Relaxed structures from a DFT study of O at the Σ13 (510)[001] symmetric tilt grain boundary in bcc Mo

They can include metastable forms and reference structures, such as a clean host or a free molecule. Learned potentials proposed many of the starting structures, and made any amorphous part.

A slab (125 Mo and 1 O atoms), relaxed in r2SCAN with the first 18 atoms held:
126
Lattice="4.7262 8.0329 0 -4.7262 8.0329 0 0 0 38.15" pbc="T T F"
Mo -0.001 0.581 16.855
Mo -1.576 8.614 16.855
Mo 1.574 8.614 16.855
Mo -0.001 3.778 17.191
Mo -1.576 11.811 17.191
Mo 1.574 11.811 17.191
Mo -3.152 6.834 18.464
Mo -0.001 6.834 18.464
Mo 3.15 6.834 18.464
Mo -3.152 9.975 18.459
Mo -0.001 9.975 18.459
Mo 3.15 9.975 18.459
Mo -0.001 3.777 19.731
Mo -1.576 11.81 19.731
Mo 1.574 11.81 19.731
Mo -0.001 0.579 20.065
Mo -1.576 8.612 20.065
Mo 1.574 8.612 20.065
Mo -1.576 4.218 6.505
Mo 1.574 4.218 6.505
Mo -0.001 12.251 6.505
Mo -1.576 7.395 7.107
Mo 1.575 7.394 7.107
Mo -0.001 15.428 7.107
Mo -0.001 2.526 7.527
Mo -1.576 10.559 7.526
Mo 1.575 10.559 7.526
Mo -3.152 5.577 8.118
Mo -0.001 5.577 8.118
Mo 3.15 5.577 8.118
Mo -3.152 8.632 8.733
Mo -0.001 8.632 8.733
Mo 3.15 8.632 8.733
Mo -1.576 3.689 9.406
Mo 1.574 3.689 9.406
Mo -0.001 11.722 9.406
Mo -1.576 6.793 10.054
Mo 1.574 6.793 10.054
Mo -0.001 14.826 10.054
Mo -0.001 1.839 10.615
Mo -1.576 9.872 10.615
Mo 1.575 9.872 10.615
Mo -0.001 4.946 11.225
Mo -1.576 12.979 11.225
Mo 1.575 12.979 11.225
Mo -3.152 8.028 11.87
Mo -0.001 8.028 11.87
Mo 3.15 8.028 11.87
Mo -1.576 3.087 12.464
Mo 1.574 3.086 12.463
Mo -0.001 11.12 12.464
Mo -1.576 6.18 13.14
Mo 1.575 6.18 13.14
Mo -0.001 14.213 13.14
Mo -0.001 1.227 13.718
Mo -1.576 9.26 13.718
Mo 1.574 9.26 13.718
Mo -0.001 4.349 14.279
Mo -1.577 12.382 14.279
Mo 1.574 12.382 14.279
Mo -3.152 7.411 15.007
Mo -0.001 7.411 15.007
Mo 3.15 7.411 15.007
Mo -3.152 10.495 15.479
Mo -0.001 10.495 15.479
Mo 3.15 10.495 15.479
Mo -1.576 5.631 16.268
Mo 1.575 5.631 16.268
Mo -0.001 13.665 16.268
Mo -1.576 5.63 20.656
Mo 1.574 5.629 20.657
Mo -0.002 13.664 20.653
Mo -3.152 10.497 21.439
Mo -0.001 10.496 21.439
Mo 3.151 10.496 21.438
Mo -3.153 7.411 21.915
Mo -0.001 7.409 21.908
Mo 3.149 7.41 21.916
Mo 0 4.348 22.644
Mo -1.575 12.38 22.639
Mo 1.576 12.381 22.639
Mo -0.002 1.225 23.193
Mo -1.577 9.259 23.199
Mo 1.575 9.259 23.203
Mo -1.575 6.182 23.797
Mo 1.575 6.182 23.798
Mo -0.002 14.214 23.789
Mo -1.575 3.093 24.462
Mo 1.572 3.093 24.463
Mo -0.003 11.128 24.461
Mo -3.15 8.029 25.046
Mo 0.001 8.025 25.029
Mo 3.151 8.028 25.044
Mo -0.002 4.951 25.697
Mo -1.58 12.982 25.679
Mo 1.575 12.978 25.683
Mo 0.003 1.859 26.296
Mo -1.571 9.889 26.302
Mo 1.576 9.882 26.307
Mo -1.568 6.799 26.908
Mo 1.564 6.787 26.919
Mo -0.004 14.829 26.897
Mo -1.566 3.709 27.531
Mo 1.571 3.7 27.541
Mo 0 11.733 27.528
Mo -3.155 8.644 28.123
Mo -0.004 8.629 28.095
Mo 3.143 8.659 28.113
Mo -3.141 5.544 28.744
Mo 3.15 5.549 28.765
Mo -0.003 5.551 28.823
Mo -0.011 2.466 29.448
Mo -1.576 10.505 29.433
Mo 1.579 10.504 29.418
Mo 1.611 7.443 30.005
Mo -1.553 7.456 30.019
Mo 0.038 15.476 30.005
Mo -1.655 4.375 30.532
Mo 1.564 4.3 30.637
Mo 0.018 12.45 30.562
Mo 0.038 9.269 31.024
Mo 3.164 9.095 31.094
Mo -3.141 9.277 31.051
Mo -3.219 6.149 31.627
Mo 3.143 6.101 31.728
O 1.84 4.951 32.464

A slab (125 Mo and 1 O atoms), relaxed in r2SCAN with the first 18 atoms held:
126
Lattice="4.7262 8.0329 0 -4.7262 8.0329 0 0 0 38.15" pbc="T T F"
Mo -0.001 0.581 16.855
Mo -1.576 8.614 16.855
Mo 1.574 8.614 16.855
Mo -0.001 3.778 17.191
Mo -1.576 11.811 17.191
Mo 1.574 11.811 17.191
Mo -3.152 6.834 18.464
Mo -0.001 6.834 18.464
Mo 3.15 6.834 18.464
Mo -3.152 9.975 18.459
Mo -0.001 9.975 18.459
Mo 3.15 9.975 18.459
Mo -0.001 3.777 19.731
Mo -1.576 11.81 19.731
Mo 1.574 11.81 19.731
Mo -0.001 0.579 20.065
Mo -1.576 8.612 20.065
Mo 1.574 8.612 20.065
Mo -1.573 4.216 6.505
Mo 1.578 4.216 6.505
Mo 0.002 12.249 6.505
Mo -1.573 7.393 7.107
Mo 1.578 7.392 7.107
Mo 0.002 15.426 7.107
Mo 0.002 2.524 7.526
Mo -1.573 10.557 7.527
Mo 1.578 10.557 7.526
Mo -3.148 5.575 8.118
Mo 0.002 5.575 8.118
Mo 3.153 5.575 8.118
Mo -3.149 8.63 8.733
Mo 0.002 8.63 8.733
Mo 3.153 8.63 8.733
Mo -1.573 3.688 9.406
Mo 1.578 3.688 9.406
Mo 0.002 11.721 9.406
Mo -1.574 6.792 10.053
Mo 1.577 6.792 10.054
Mo 0.002 14.825 10.054
Mo 0.002 1.837 10.615
Mo -1.574 9.87 10.615
Mo 1.577 9.87 10.615
Mo 0.002 4.945 11.225
Mo -1.574 12.978 11.225
Mo 1.577 12.978 11.225
Mo -3.149 8.027 11.87
Mo 0.001 8.026 11.87
Mo 3.152 8.027 11.87
Mo -1.574 3.086 12.464
Mo 1.577 3.086 12.463
Mo 0.001 11.118 12.463
Mo -1.574 6.179 13.14
Mo 1.576 6.179 13.14
Mo 0.001 14.212 13.14
Mo 0.001 1.226 13.718
Mo -1.575 9.259 13.718
Mo 1.576 9.259 13.718
Mo 0.001 4.348 14.279
Mo -1.575 12.381 14.279
Mo 1.576 12.381 14.279
Mo -3.151 7.411 15.007
Mo 0 7.411 15.007
Mo 3.151 7.411 15.007
Mo -3.151 10.494 15.479
Mo 0 10.494 15.478
Mo 3.151 10.495 15.479
Mo -1.576 5.632 16.269
Mo 1.575 5.631 16.269
Mo -0.001 13.664 16.269
Mo -1.575 5.632 20.655
Mo 1.575 5.631 20.656
Mo -0.001 13.664 20.658
Mo -3.151 10.5 21.439
Mo -0.001 10.499 21.437
Mo 3.149 10.499 21.437
Mo -3.151 7.414 21.915
Mo -0.001 7.415 21.915
Mo 3.15 7.411 21.906
Mo -0.001 4.354 22.637
Mo -1.576 12.386 22.643
Mo 1.575 12.386 22.639
Mo -0.001 1.23 23.2
Mo -1.575 9.261 23.191
Mo 1.574 9.264 23.203
Mo -1.575 6.19 23.79
Mo 1.574 6.189 23.796
Mo -0.001 14.221 23.8
Mo -1.576 3.101 24.461
Mo 1.578 3.098 24.464
Mo -0.001 11.131 24.458
Mo -3.149 8.035 25.046
Mo 0.001 8.035 25.048
Mo 3.153 8.034 25.029
Mo -0.003 4.954 25.678
Mo -1.575 12.992 25.694
Mo 1.576 12.985 25.676
Mo -0.002 1.856 26.304
Mo -1.579 9.902 26.283
Mo 1.575 9.887 26.31
Mo -1.579 6.813 26.915
Mo 1.585 6.798 26.913
Mo -0.005 14.836 26.921
Mo -1.573 3.711 27.534
Mo 1.582 3.701 27.527
Mo -0.002 11.743 27.522
Mo -3.16 8.667 28.122
Mo 0.002 8.67 28.131
Mo 3.16 8.651 28.114
Mo -3.154 5.542 28.736
Mo -0.011 5.54 28.747
Mo 3.166 5.557 28.801
Mo -0.003 2.478 29.434
Mo -1.592 10.521 29.432
Mo 1.582 10.504 29.422
Mo -1.583 7.428 30.04
Mo 1.601 7.411 29.96
Mo 0.001 15.482 30.041
Mo 1.463 4.397 30.538
Mo 0.093 12.372 30.543
Mo -1.59 4.392 30.629
Mo -3.139 9.36 31.045
Mo 3.077 9.112 31.123
Mo -0.008 9.268 31.109
Mo -3.133 6.098 31.622
Mo 0.096 6.25 31.616
O 1.412 8.059 32.018

A slab (126 Mo and 1 O atoms), relaxed in r2SCAN with the first 18 atoms held:
127
Lattice="4.7262 8.0329 0 -4.7262 8.0329 0 0 0 38.15" pbc="T T F"
Mo -0.001 0.581 16.855
Mo -1.576 8.614 16.855
Mo 1.574 8.614 16.855
Mo -0.001 3.778 17.191
Mo -1.576 11.811 17.191
Mo 1.574 11.811 17.191
Mo -3.152 6.834 18.464
Mo -0.001 6.834 18.464
Mo 3.15 6.834 18.464
Mo -3.152 9.975 18.459
Mo -0.001 9.975 18.459
Mo 3.15 9.975 18.459
Mo -0.001 3.777 19.731
Mo -1.576 11.81 19.731
Mo 1.574 11.81 19.731
Mo -0.001 0.579 20.065
Mo -1.576 8.612 20.065
Mo 1.574 8.612 20.065
Mo -1.576 4.217 6.504
Mo 1.574 4.218 6.504
Mo -0.001 12.25 6.504
Mo -1.576 7.395 7.107
Mo 1.575 7.394 7.107
Mo -0.001 15.427 7.107
Mo -0.001 2.526 7.526
Mo -1.576 10.559 7.526
Mo 1.574 10.559 7.526
Mo -3.152 5.577 8.118
Mo -0.001 5.577 8.118
Mo 3.15 5.577 8.118
Mo -3.152 8.631 8.733
Mo -0.001 8.632 8.733
Mo 3.15 8.632 8.733
Mo -1.576 3.689 9.406
Mo 1.574 3.689 9.406
Mo -0.001 11.722 9.406
Mo -1.576 6.793 10.053
Mo 1.574 6.793 10.054
Mo -0.001 14.826 10.053
Mo -0.001 1.839 10.615
Mo -1.576 9.871 10.615
Mo 1.574 9.871 10.615
Mo -0.001 4.946 11.225
Mo -1.576 12.979 11.225
Mo 1.574 12.979 11.225
Mo -3.152 8.027 11.87
Mo -0.001 8.027 11.869
Mo 3.15 8.027 11.869
Mo -1.576 3.086 12.463
Mo 1.574 3.086 12.463
Mo -0.001 11.119 12.463
Mo -1.576 6.179 13.14
Mo 1.574 6.179 13.14
Mo -0.001 14.212 13.14
Mo -0.001 1.226 13.718
Mo -1.576 9.259 13.718
Mo 1.574 9.259 13.718
Mo -0.001 4.348 14.279
Mo -1.576 12.381 14.279
Mo 1.574 12.381 14.279
Mo -3.152 7.411 15.007
Mo -0.001 7.411 15.007
Mo 3.15 7.411 15.007
Mo -3.152 10.494 15.478
Mo -0.001 10.495 15.478
Mo 3.15 10.495 15.478
Mo -1.576 5.632 16.269
Mo 1.575 5.631 16.269
Mo -0.001 13.665 16.269
Mo -1.576 5.63 20.657
Mo 1.575 5.63 20.654
Mo -0.001 13.663 20.657
Mo -3.151 10.499 21.437
Mo -0.001 10.497 21.437
Mo 3.15 10.497 21.437
Mo -3.151 7.411 21.908
Mo -0.001 7.41 21.909
Mo 3.15 7.41 21.909
Mo 0 4.349 22.642
Mo -1.576 12.382 22.642
Mo 1.575 12.382 22.637
Mo 0.002 1.227 23.199
Mo -1.578 9.26 23.199
Mo 1.575 9.259 23.196
Mo -1.576 6.185 23.796
Mo 1.575 6.183 23.791
Mo 0 14.218 23.796
Mo -1.572 3.096 24.461
Mo 1.575 3.099 24.471
Mo -0.003 11.129 24.461
Mo -3.151 8.035 25.038
Mo -0.001 8.027 25.033
Mo 3.152 8.027 25.033
Mo 0.001 4.947 25.684
Mo -1.576 12.979 25.684
Mo 1.575 12.983 25.677
Mo 0.001 1.856 26.302
Mo -1.576 9.889 26.302
Mo 1.576 9.885 26.295
Mo -1.574 6.799 26.91
Mo 1.576 6.794 26.918
Mo -0.001 14.832 26.91
Mo -1.586 3.705 27.527
Mo 0.012 11.738 27.526
Mo 1.576 3.716 27.589
Mo 0.008 8.643 28.098
Mo 3.144 8.643 28.098
Mo -3.15 8.656 28.134
Mo -3.15 5.544 28.744
Mo -0.001 5.548 28.749
Mo 3.152 5.548 28.749
Mo -0.028 2.463 29.404
Mo -1.546 10.496 29.404
Mo 1.576 10.482 29.428
Mo -1.563 7.431 30.019
Mo 1.576 7.402 30.033
Mo -0.012 15.464 30.019
Mo -1.58 4.408 30.586
Mo 0.006 12.441 30.586
Mo 1.576 4.291 30.893
Mo -0.018 9.273 31.026
Mo 3.17 9.273 31.026
Mo -3.15 9.409 31.195
Mo -3.15 6.206 31.624
Mo -0.022 6.116 31.651
Mo 3.173 6.116 31.651
O 1.577 2.882 32.287

A slab (126 Mo and 1 O atoms), relaxed in r2SCAN with the first 18 atoms held:
127
Lattice="4.7262 8.0329 0 -4.7262 8.0329 0 0 0 38.15" pbc="T T F"
Mo -0.001 0.581 16.855
Mo -1.576 8.614 16.855
Mo 1.574 8.614 16.855
Mo -0.001 3.778 17.191
Mo -1.576 11.811 17.191
Mo 1.574 11.811 17.191
Mo -3.152 6.834 18.464
Mo -0.001 6.834 18.464
Mo 3.15 6.834 18.464
Mo -3.152 9.975 18.459
Mo -0.001 9.975 18.459
Mo 3.15 9.975 18.459
Mo -0.001 3.777 19.731
Mo -1.576 11.81 19.731
Mo 1.574 11.81 19.731
Mo -0.001 0.579 20.065
Mo -1.576 8.612 20.065
Mo 1.574 8.612 20.065
Mo -1.576 4.218 6.505
Mo 1.574 4.218 6.505
Mo -0.001 12.251 6.505
Mo -1.576 7.395 7.107
Mo 1.574 7.394 7.107
Mo -0.001 15.428 7.107
Mo -0.001 2.526 7.527
Mo -1.576 10.559 7.527
Mo 1.574 10.559 7.526
Mo -3.152 5.577 8.118
Mo -0.001 5.577 8.118
Mo 3.15 5.577 8.118
Mo -3.152 8.632 8.733
Mo -0.001 8.632 8.733
Mo 3.15 8.632 8.733
Mo -1.576 3.689 9.406
Mo 1.574 3.689 9.406
Mo -0.001 11.722 9.406
Mo -1.576 6.793 10.054
Mo 1.574 6.793 10.054
Mo -0.001 14.826 10.054
Mo -0.001 1.839 10.616
Mo -1.576 9.872 10.616
Mo 1.574 9.872 10.616
Mo -0.001 4.946 11.225
Mo -1.576 12.979 11.225
Mo 1.574 12.979 11.225
Mo -3.152 8.027 11.87
Mo -0.001 8.027 11.87
Mo 3.15 8.027 11.87
Mo -1.576 3.086 12.463
Mo 1.574 3.087 12.463
Mo -0.001 11.12 12.463
Mo -1.576 6.179 13.14
Mo 1.574 6.179 13.14
Mo -0.001 14.212 13.14
Mo -0.001 1.227 13.719
Mo -1.576 9.26 13.718
Mo 1.574 9.259 13.718
Mo -0.001 4.348 14.279
Mo -1.576 12.382 14.279
Mo 1.575 12.382 14.279
Mo -3.152 7.411 15.007
Mo -0.001 7.411 15.007
Mo 3.15 7.411 15.007
Mo -3.152 10.495 15.478
Mo -0.001 10.495 15.478
Mo 3.15 10.495 15.478
Mo -1.576 5.632 16.269
Mo 1.574 5.631 16.269
Mo -0.001 13.664 16.269
Mo -1.576 5.63 20.656
Mo 1.575 5.63 20.658
Mo -0.001 13.663 20.658
Mo -3.151 10.498 21.436
Mo -0.001 10.498 21.436
Mo 3.15 10.497 21.439
Mo -3.152 7.41 21.91
Mo 0 7.41 21.91
Mo 3.15 7.41 21.91
Mo 0 4.348 22.64
Mo -1.576 12.382 22.641
Mo 1.575 12.381 22.64
Mo 0 1.225 23.197
Mo -1.576 9.258 23.199
Mo 1.574 9.258 23.197
Mo -1.576 6.183 23.796
Mo 1.575 6.183 23.797
Mo 0 14.216 23.797
Mo -1.576 3.096 24.468
Mo 1.575 3.094 24.462
Mo 0 11.127 24.462
Mo -3.151 8.028 25.039
Mo 0 8.028 25.039
Mo 3.151 8.028 25.036
Mo 0.002 4.948 25.682
Mo -1.575 12.977 25.683
Mo 1.573 12.981 25.682
Mo -0.002 1.856 26.296
Mo -1.575 9.882 26.3
Mo 1.578 9.889 26.296
Mo -1.575 6.791 26.914
Mo 1.58 6.801 26.922
Mo -0.005 14.833 26.922
Mo -1.575 3.701 27.542
Mo 1.576 3.701 27.541
Mo 0 11.733 27.541
Mo -3.159 8.66 28.121
Mo 0.009 8.66 28.122
Mo 3.151 8.656 28.11
Mo 3.151 5.532 28.749
Mo -3.172 5.531 28.754
Mo 0.022 5.531 28.754
Mo -0.008 2.458 29.434
Mo -1.575 10.491 29.424
Mo 1.585 10.49 29.435
Mo -1.575 7.408 29.949
Mo 1.593 7.425 30.042
Mo -0.019 15.457 30.04
Mo -1.574 4.382 30.604
Mo 1.58 4.356 30.642
Mo -0.003 12.388 30.641
Mo -3.067 9.147 31.115
Mo -0.092 9.161 31.112
Mo 3.157 9.37 31.054
Mo -3.13 6.199 31.64
Mo -0.022 6.203 31.64
Mo 3.151 6.023 31.657
O -1.569 7.867 32.107

A slab (126 Mo and 1 O atoms), relaxed in r2SCAN with the first 18 atoms held:
127
Lattice="4.7262 8.0329 0 -4.7262 8.0329 0 0 0 38.15" pbc="T T F"
Mo -0.001 0.581 16.855
Mo -1.576 8.614 16.855
Mo 1.574 8.614 16.855
Mo -0.001 3.778 17.191
Mo -1.576 11.811 17.191
Mo 1.574 11.811 17.191
Mo -3.152 6.834 18.464
Mo -0.001 6.834 18.464
Mo 3.15 6.834 18.464
Mo -3.152 9.975 18.459
Mo -0.001 9.975 18.459
Mo 3.15 9.975 18.459
Mo -0.001 3.777 19.731
Mo -1.576 11.81 19.731
Mo 1.574 11.81 19.731
Mo -0.001 0.579 20.065
Mo -1.576 8.612 20.065
Mo 1.574 8.612 20.065
O -3.151 10.525 6.153
Mo -1.592 4.205 6.523
Mo 1.572 4.508 6.481
Mo 0.015 12.24 6.523
Mo -1.567 7.375 7.116
Mo 1.582 7.44 7.079
Mo -0.012 15.405 7.116
Mo 0.001 2.487 7.453
Mo -1.579 10.521 7.453
Mo 1.574 10.525 7.54
Mo -3.152 5.543 8.119
Mo -0.013 5.568 8.136
Mo 3.16 5.568 8.136
Mo -0.014 8.633 8.734
Mo 3.163 8.633 8.735
Mo -3.151 8.57 8.751
Mo -1.581 3.677 9.428
Mo 1.574 3.677 9.354
Mo 0.004 11.71 9.428
Mo 1.574 6.781 10.05
Mo -1.575 6.791 10.065
Mo -0.003 14.823 10.065
Mo -0.004 1.845 10.594
Mo -1.574 9.878 10.594
Mo 1.574 9.86 10.614
Mo -0.002 4.94 11.23
Mo -1.575 12.972 11.23
Mo 1.574 12.969 11.221
Mo -3.152 8.021 11.868
Mo -0.004 8.023 11.871
Mo 3.152 8.023 11.872
Mo 1.574 3.083 12.447
Mo -1.575 3.079 12.47
Mo -0.003 11.112 12.47
Mo -1.574 6.175 13.144
Mo 1.574 6.176 13.14
Mo -0.003 14.208 13.144
Mo -0.001 1.225 13.715
Mo -1.577 9.258 13.715
Mo 1.574 9.256 13.72
Mo 0.002 4.345 14.281
Mo -1.579 12.378 14.281
Mo 1.574 12.38 14.278
Mo -3.152 7.411 15.012
Mo -0.002 7.408 15.008
Mo 3.151 7.408 15.008
Mo -3.152 10.496 15.475
Mo -0.001 10.491 15.48
Mo 3.15 10.492 15.48
Mo -1.577 5.631 16.269
Mo 1.574 5.632 16.271
Mo -0.001 13.664 16.269
Mo -1.577 5.631 20.657
Mo 1.574 5.63 20.658
Mo -0.001 13.664 20.658
Mo -3.152 10.5 21.437
Mo -0.001 10.5 21.437
Mo 3.149 10.5 21.437
Mo -3.152 7.412 21.91
Mo -0.002 7.412 21.91
Mo 3.149 7.412 21.91
Mo -0.002 4.35 22.641
Mo -1.577 12.383 22.641
Mo 1.574 12.383 22.64
Mo -0.002 1.229 23.199
Mo -1.577 9.262 23.199
Mo 1.573 9.262 23.199
Mo -1.577 6.187 23.797
Mo 1.573 6.187 23.797
Mo -0.002 14.22 23.797
Mo -1.577 3.1 24.465
Mo 1.573 3.1 24.465
Mo -0.002 11.133 24.465
Mo -3.153 8.032 25.034
Mo -0.002 8.032 25.034
Mo 3.148 8.032 25.034
Mo -0.002 4.951 25.68
Mo -1.578 12.984 25.68
Mo 1.573 12.984 25.68
Mo -0.002 1.859 26.301
Mo -1.578 9.892 26.301
Mo 1.573 9.892 26.301
Mo -1.578 6.802 26.916
Mo 1.573 6.802 26.916
Mo -0.003 14.835 26.916
Mo -1.578 3.705 27.545
Mo 1.573 3.705 27.545
Mo -0.003 11.738 27.545
Mo -3.154 8.655 28.105
Mo -0.003 8.655 28.105
Mo 3.148 8.655 28.105
Mo -3.154 5.55 28.746
Mo -0.003 5.55 28.746
Mo 3.148 5.55 28.746
Mo -0.003 2.46 29.432
Mo -1.578 10.493 29.432
Mo 1.573 10.493 29.432
Mo -1.578 7.438 30.032
Mo 1.573 7.438 30.032
Mo -0.003 15.471 30.033
Mo -1.578 4.394 30.626
Mo 1.573 4.394 30.626
Mo -0.003 12.427 30.626
Mo -3.153 9.252 31.053
Mo -0.004 9.25 31.054
Mo 3.147 9.254 31.053
Mo -3.154 6.089 31.65
Mo -0.003 6.09 31.65
Mo 3.148 6.088 31.65

A slab (126 Mo and 1 O atoms), relaxed in r2SCAN with the first 18 atoms held:
127
Lattice="4.7262 8.0329 0 -4.7262 8.0329 0 0 0 38.15" pbc="T T F"
Mo -0.001 0.581 16.855
Mo -1.576 8.614 16.855
Mo 1.574 8.614 16.855
Mo -0.001 3.778 17.191
Mo -1.576 11.811 17.191
Mo 1.574 11.811 17.191
Mo -3.152 6.834 18.464
Mo -0.001 6.834 18.464
Mo 3.15 6.834 18.464
Mo -3.152 9.975 18.459
Mo -0.001 9.975 18.459
Mo 3.15 9.975 18.459
Mo -0.001 3.777 19.731
Mo -1.576 11.81 19.731
Mo 1.574 11.81 19.731
Mo -0.001 0.579 20.065
Mo -1.576 8.612 20.065
Mo 1.574 8.612 20.065
Mo -1.576 4.218 6.505
Mo 1.575 4.218 6.505
Mo 0 12.251 6.505
Mo -1.575 7.395 7.108
Mo 1.575 7.394 7.108
Mo -0.001 15.428 7.108
Mo 0 2.526 7.527
Mo -1.576 10.559 7.527
Mo 1.575 10.559 7.527
Mo -3.151 5.577 8.118
Mo 0 5.577 8.119
Mo 3.15 5.577 8.119
Mo -3.151 8.632 8.733
Mo 0 8.632 8.733
Mo 3.15 8.632 8.733
Mo -1.576 3.689 9.407
Mo 1.575 3.689 9.407
Mo 0 11.722 9.407
Mo -1.576 6.793 10.054
Mo 1.575 6.793 10.054
Mo 0 14.826 10.054
Mo 0 1.839 10.616
Mo -1.576 9.872 10.616
Mo 1.575 9.872 10.616
Mo 0 4.946 11.226
Mo -1.576 12.979 11.226
Mo 1.575 12.979 11.225
Mo -3.151 8.028 11.87
Mo -0.001 8.028 11.87
Mo 3.15 8.028 11.87
Mo -1.576 3.087 12.464
Mo 1.575 3.087 12.464
Mo -0.001 11.12 12.464
Mo -1.576 6.18 13.14
Mo 1.575 6.18 13.14
Mo -0.001 14.213 13.14
Mo -0.001 1.227 13.719
Mo -1.576 9.26 13.719
Mo 1.575 9.26 13.719
Mo -0.001 4.349 14.279
Mo -1.576 12.382 14.279
Mo 1.575 12.382 14.279
Mo -3.152 7.411 15.007
Mo -0.001 7.411 15.007
Mo 3.15 7.411 15.007
Mo -3.152 10.495 15.479
Mo -0.001 10.495 15.479
Mo 3.15 10.495 15.479
Mo -1.576 5.631 16.269
Mo 1.575 5.631 16.268
Mo -0.001 13.664 16.268
Mo -1.576 5.631 20.653
Mo 1.574 5.631 20.654
Mo -0.001 13.664 20.653
Mo -3.152 10.498 21.438
Mo -0.002 10.499 21.438
Mo 3.151 10.499 21.438
Mo -3.152 7.413 21.913
Mo -0.002 7.413 21.91
Mo 3.151 7.413 21.91
Mo 0 4.351 22.64
Mo -1.577 12.384 22.64
Mo 1.574 12.382 22.636
Mo 0 1.231 23.201
Mo -1.577 9.264 23.201
Mo 1.574 9.26 23.194
Mo -1.578 6.187 23.788
Mo 1.574 6.183 23.791
Mo 0.001 14.22 23.788
Mo -1.574 3.099 24.464
Mo 1.574 3.095 24.468
Mo -0.004 11.132 24.464
Mo -3.152 8.039 25.047
Mo -0.001 8.032 25.032
Mo 3.15 8.032 25.032
Mo 0.001 4.946 25.68
Mo -1.579 12.979 25.68
Mo 1.574 12.991 25.671
Mo 0.002 1.86 26.315
Mo -1.58 9.893 26.315
Mo 1.574 9.903 26.29
Mo -1.573 6.799 26.891
Mo 1.574 6.809 26.903
Mo -0.004 14.832 26.891
Mo -1.573 3.701 27.539
Mo -0.005 11.734 27.539
Mo 1.574 3.715 27.558
Mo -3.152 8.653 28.139
Mo 0.009 8.671 28.085
Mo 3.14 8.671 28.086
Mo -3.152 5.526 28.74
Mo 0.019 5.543 28.738
Mo 3.13 5.543 28.738
Mo 1.574 10.514 29.429
Mo -0.004 2.454 29.487
Mo -1.574 10.487 29.487
Mo -1.539 7.397 29.956
Mo 1.574 7.515 30.004
Mo -0.039 15.43 29.956
Mo -1.574 4.406 30.614
Mo -0.004 12.439 30.614
Mo 1.574 4.61 30.698
O 1.574 2.676 31.017
Mo 0.019 9.268 31.053
Mo 3.13 9.269 31.053
Mo -3.152 8.734 31.241
Mo -3.152 6.032 31.706
Mo -0.08 6.191 31.677
Mo 3.228 6.191 31.677
